Relaxed structures: ScH2Cl

Films of ScH2Cl with (11-20) faces were cut to different thicknesses. Each has the bulk's composition, and bare surfaces. Indices refer to the conventional cell of the ordered crystal (P6/mmm). The in-plane lattice was held at the bulk's, and all atoms relaxed.

The (11-20) surface of ScH2Cl (P6/mmm), 3.6 Å film, relaxed in PBE (VASP):
8
Lattice="4.9509 0 0 0 6.1788 0 0 0 14.7837" pbc="T T F"
Cl 0 3.089 6.242
H 2.475 1.159 6.355
H 2.475 5.02 6.355
Sc 2.475 3.089 6.883
Sc 2.475 0 7.9
H 2.475 1.93 8.428
H 2.475 4.249 8.428
Cl 0 0 8.542

The (11-20) surface of ScH2Cl (P6/mmm), 5.4 Å film, relaxed in PBE (VASP):
12
Lattice="4.9509 0 0 0 6.1788 0 0 0 16.5673" pbc="T T F"
Cl 0 3.089 6.035
H 2.475 1.12 6.528
H 2.475 5.058 6.528
Sc 2.475 3.089 6.657
Cl 0 0 8.284
Sc 2.475 0 8.284
H 2.475 2.094 8.284
H 2.475 4.084 8.284
Sc 2.475 3.089 9.911
H 2.475 1.12 10.039
H 2.475 5.058 10.039
Cl 0 3.089 10.532

The (11-20) surface of ScH2Cl (P6/mmm), 7.1 Å film, relaxed in PBE (VASP):
16
Lattice="4.9509 0 0 0 6.1788 0 0 0 18.351" pbc="T T F"
Cl 0 3.089 6.073
H 2.475 1.142 6.454
H 2.475 5.036 6.454
Sc 2.475 3.089 6.758
Sc 2.475 0 8.06
Cl 0 0 8.223
H 2.475 2.068 8.372
H 2.475 4.111 8.372
H 2.475 1.021 9.979
H 2.475 5.157 9.979
Cl 0 3.089 10.128
Sc 2.475 3.089 10.291
Sc 2.475 0 11.593
H 2.475 1.947 11.897
H 2.475 4.232 11.897
Cl 0 0 12.278
